Relaxed crystal structures

K2W3Mo3S6 (P-6), relaxed in r2SCAN:
{"group": "P-6", "cell": {"a": 8.886, "c": 4.418}, "sites": [["K", "1e", "2/3", "1/3", 0], ["K", "1d", "1/3", "2/3", 0.5], ["Mo", "3j", 0.1864, 0.1536, 0], ["W", "3k", 0.8155, 0.8478, 0.5], ["S", "3j", 0.2891, 0.936, 0], ["S", "3k", 0.7099, 0.0641, 0.5]]}

CsKTl2S4 (I422), relaxed in r2SCAN:
{"group": "I422", "cell": {"a": 8.167, "c": 7.028}, "sites": [["K", "2a", 0, 0, 0], ["Cs", "2b", 0, 0, 0.5], ["Tl", "4c", 0, 0.5, 0], ["S", "8j", 0.1632, 0.6632, 0.25]]}

CsKAu2S4 (P4/mnc), relaxed in r2SCAN:
{"group": "P4/mnc", "cell": {"a": 7.874, "c": 7.107}, "sites": [["K", "2a", 0, 0, 0], ["Cs", "2b", 0, 0, 0.5], ["Au", "4c", 0, 0.5, 0], ["S", "8g", 0.1407, 0.6407, 0.25]]}

CsKAu2S4 (P4/m), relaxed in r2SCAN:
{"group": "P4/m", "cell": {"a": 7.817, "c": 3.556}, "sites": [["K", "1a", 0, 0, 0], ["Cs", "1c", 0.5, 0.5, 0], ["Au", "2e", 0, 0.5, 0], ["S", "4k", 0.1271, 0.6552, 0.5]]}

CsKAu2S4 (P4/mbm), relaxed in r2SCAN:
{"group": "P4/mbm", "cell": {"a": 7.866, "c": 7.108}, "sites": [["K", "2a", 0, 0, 0], ["Cs", "2b", 0, 0, 0.5], ["Au", "2d", 0, 0.5, 0], ["Au", "2c", 0, 0.5, 0.5], ["S", "8k", 0.1409, 0.6409, 0.2475]]}
